Relaxed structures from a DFT study of the aqueous cleavage of the Si-N bond of Si(NHSiH3)3-NH2 (a cluster model of silicon nitride) by HO2⁻ (keeping its O-O bond); 3 further explicit waters

They can include metastable forms and fragments. Learned potentials proposed many of the starting structures.

The reactants' complex (21 H, 4 N, 5 O and 4 Si atoms, charge -1, singlet), relaxed in B3LYP-D4 in a continuum of water:
34
pbc="F F F"
Si -3.441 2.087 0.968
N -2.225 0.946 1.421
Si -0.636 0.843 0.761
N -0.405 2.278 -0.163
Si -0.251 2.37 -1.88
N -0.527 -0.527 -0.26
Si -1.815 -1.454 -0.926
N 0.646 0.705 1.923
O 2.269 -1.464 -0.117
O 2.868 -0.266 0.477
O 2.225 -0.957 -2.7
O 1.05 -2.813 1.809
O 4.29 -3.146 -0.224
H -3.698 2.086 -0.495
H -3.095 3.483 1.348
H -4.695 1.713 1.672
H -2.492 0.267 2.134
H -0.325 3.164 0.338
H -0.225 3.807 -2.254
H 0.997 1.741 -2.39
H -1.384 1.711 -2.577
H 0.423 -0.918 -0.362
H -2.496 -2.33 0.068
H -2.858 -0.578 -1.515
H -1.262 -2.33 -1.991
H 0.898 1.562 2.418
H 0.548 -0.044 2.612
H 2.112 0.118 1.003
H 2.235 -1.135 -1.709
H 1.768 -0.107 -2.788
H 1.512 -2.284 1.09
H 0.153 -2.45 1.832
H 4.32 -3.576 0.643
H 3.516 -2.502 -0.165

The products' complex (21 H, 4 N, 5 O and 4 Si atoms, charge -1, singlet), relaxed in B3LYP-D4 in a continuum of water:
34
pbc="F F F"
Si 3.216 -1.12 -1.104
N 2.166 -0.559 0.146
Si 0.467 -0.339 0.037
N -0.088 -0.98 -1.46
Si -0.501 -0.048 -2.86
N 0.134 1.339 0.059
Si 1.294 2.612 -0.002
N -3.361 -0.785 -0.359
O 0.215 -0.749 2.498
O -0.371 -1.174 1.202
O 1.945 -2.654 2.928
O -2.808 1.658 0.712
O -1.626 1.037 3.211
H 2.962 -2.535 -1.487
H 4.61 -1.016 -0.605
H 3.084 -0.307 -2.34
H 2.596 -0.393 1.056
H -0.085 -1.994 -1.58
H -1.761 0.72 -2.68
H -0.688 -0.996 -3.987
H 0.561 0.923 -3.221
H -0.839 1.617 0.223
H 2.187 2.493 -1.183
H 2.171 2.671 1.199
H 0.555 3.897 -0.093
H -2.457 -1.144 -0.677
H -3.992 -0.809 -1.163
H -3.724 -1.455 0.323
H 1.279 -1.906 2.759
H 2.514 -2.651 2.145
H -3.083 0.773 0.306
H -3.595 2.222 0.677
H -0.92 0.372 2.953
H -2.059 1.28 2.366

An intermediate (21 H, 4 N, 5 O and 4 Si atoms, charge -1, singlet), relaxed in B3LYP-D4 in a continuum of water:
34
pbc="F F F"
Si 0.243 -0.546 3.191
N 0.243 0.651 1.944
Si -0.464 0.415 0.352
N -0.875 -1.326 0.613
Si -0.083 -2.667 -0.098
N -2.109 0.903 0.011
Si -3.386 -0.153 -0.463
N 0.085 2.333 -0.065
O 0.533 -0.124 -0.93
O 1.644 0.662 -1.453
O 3.084 0.632 0.769
O 2.931 -1.29 -2.648
O 0.384 2.141 -3.188
H -1.102 -1.057 3.571
H 0.808 0.116 4.402
H 1.104 -1.718 2.893
H 0.434 1.598 2.271
H -1.653 -1.557 1.227
H -0.307 -2.837 -1.561
H -0.631 -3.9 0.545
H 1.389 -2.696 0.12
H -2.331 1.892 -0.086
H -3.873 -1.043 0.626
H -3.057 -1.025 -1.622
H -4.531 0.71 -0.866
H 1.089 2.479 0.058
H -0.401 3.013 0.525
H 2.322 0.602 1.376
H -0.116 2.569 -1.042
H 2.63 0.662 -0.126
H 2.441 -0.535 -2.189
H 2.933 -2.008 -1.998
H 0.903 1.539 -2.56
H -0.277 1.565 -3.598

An intermediate (21 H, 4 N, 5 O and 4 Si atoms, charge -1, singlet), relaxed in B3LYP-D4 in a continuum of water:
34
pbc="F F F"
Si -0.096 -3.023 -1.503
N 0.581 -1.979 -0.317
Si 0.072 -0.319 -0.012
N -0.626 -0.049 -1.671
Si -2.147 0.495 -2.232
N 1.235 0.98 -0.134
Si 1.24 2.221 -1.321
N -1.481 -0.055 0.796
O 0.857 -0.512 1.774
O 0.304 -1.638 2.504
O -1.717 2.633 1.378
O 3.48 -1.121 1.764
O 0.303 1.761 3.226
H -1.58 -3.057 -1.432
H 0.406 -4.401 -1.235
H 0.267 -2.707 -2.913
H 1.435 -2.309 0.133
H 0.024 -0.247 -2.431
H -2.496 1.881 -1.809
H -2.157 0.464 -3.719
H -3.275 -0.358 -1.754
H 1.899 1.112 0.627
H 2.322 3.173 -0.939
H 1.545 1.758 -2.702
H -0.02 3.01 -1.395
H -2.308 -0.415 0.322
H -1.524 -0.374 1.763
H 0.208 -2.306 1.793
H -1.365 3.141 0.631
H -1.669 1.673 1.079
H 3.616 -1.66 2.556
H 2.514 -0.887 1.779
H -0.366 2.188 2.651
H 0.52 0.927 2.742

An intermediate (21 H, 4 N, 5 O and 4 Si atoms, charge -1, singlet), relaxed in B3LYP-D4 in a continuum of water:
34
pbc="F F F"
Si 2.959 -1.163 -1.228
N 2.037 0.239 -0.862
Si 0.378 0.25 -0.272
N -0.924 0.854 -1.292
Si -2.143 -0.074 -2.063
N 0.099 -1.489 -0.853
Si -0.406 -2.927 -0.085
N 0.03 -0.193 1.416
O -1.245 2.956 1.941
O -2.488 2.692 1.252
O -2.658 0.053 1.793
O 0.626 2 0.378
O 2.733 2.168 2.055
H 4.368 -0.71 -1.43
H 2.999 -2.193 -0.153
H 2.563 -1.863 -2.481
H 2.579 1.093 -0.747
H -1.119 1.852 -1.25
H -3.111 0.897 -2.655
H -1.667 -0.927 -3.186
H -2.937 -0.955 -1.161
H 0.236 -1.615 -1.856
H -1.819 -2.92 0.396
H -0.273 -4.07 -1.03
H 0.411 -3.243 1.123
H -0.542 2.6 1.304
H 0.339 0.484 2.112
H -2.638 1.722 1.441
H -3.105 -0.424 1.076
H 0.368 -1.105 1.719
H 0.783 2.641 -0.329
H 3.275 1.39 1.86
H 1.963 2.097 1.427
H -1.67 -0.116 1.64

An intermediate (21 H, 4 N, 5 O and 4 Si atoms, charge -1, singlet), relaxed in B3LYP-D4 in a continuum of water:
34
pbc="F F F"
Si 2.382 0.368 1.487
N 0.82 0.832 0.897
Si -0.565 -0.276 0.699
N -0.477 -1.819 1.513
Si -1.197 -2.161 3.04
N -1.789 0.172 -0.453
Si -3.116 1.218 -0.122
N 0.443 -1.137 -0.848
O 1.07 2.123 -1.647
O 1.236 0.986 -2.558
O 3.711 0.237 -2.257
O -1.538 0.423 1.994
O -1.145 0.559 -3.553
H 2.394 0.024 2.937
H 2.855 -0.824 0.743
H 3.346 1.48 1.289
H 0.517 1.702 1.344
H -0.004 -2.604 1.071
H -0.829 -3.567 3.375
H -2.682 -2.094 3.061
H -0.697 -1.311 4.153
H -1.651 -0.026 -1.443
H -3.8 1.451 -1.428
H -2.743 2.56 0.402
H -4.14 0.651 0.793
H 1.002 1.685 -0.759
H -0.136 -1.826 -1.334
H 4.233 0.731 -2.906
H 2.755 0.55 -2.395
H 0.737 -0.419 -1.546
H -1.055 0.88 2.694
H -0.212 0.74 -3.201
H -1.019 0.32 -4.482
H 1.293 -1.63 -0.561

An intermediate (21 H, 4 N, 5 O and 4 Si atoms, charge -1, singlet), relaxed in B3LYP-D4 in a continuum of water:
34
pbc="F F F"
Si 0.937 0.274 -2.729
N 1.183 0.536 -1.062
Si 0.08 0.007 0.283
N -0.454 1.694 0.699
Si -0.268 3.073 -0.29
N 1.377 -0.009 1.607
Si 1.913 1.44 2.366
N 0.609 -1.947 -0.057
O -1.182 -0.728 1.481
O -0.667 -1.046 2.811
O -2.454 -3.026 0.879
O -1.214 -0.322 -0.918
O -2.339 -2.501 -1.926
H 2.17 0.709 -3.454
H 0.718 -1.153 -3.115
H -0.19 1.031 -3.341
H 2.12 0.827 -0.795
H -1.134 1.785 1.451
H 1.13 3.538 -0.494
H -0.987 4.206 0.372
H -0.863 2.962 -1.655
H 2.119 -0.706 1.522
H 2.366 2.538 1.471
H 3.113 1.075 3.182
H 0.926 2.008 3.319
H -1.985 -2.176 1.1
H 1.611 -2.038 -0.235
H 0.28 -0.721 2.676
H -2.513 -2.997 -0.097
H 0.135 -2.329 -0.877
H -1.796 0.446 -0.989
H -3.185 -2.246 -2.321
H -1.935 -1.647 -1.593
H 0.378 -2.56 0.727
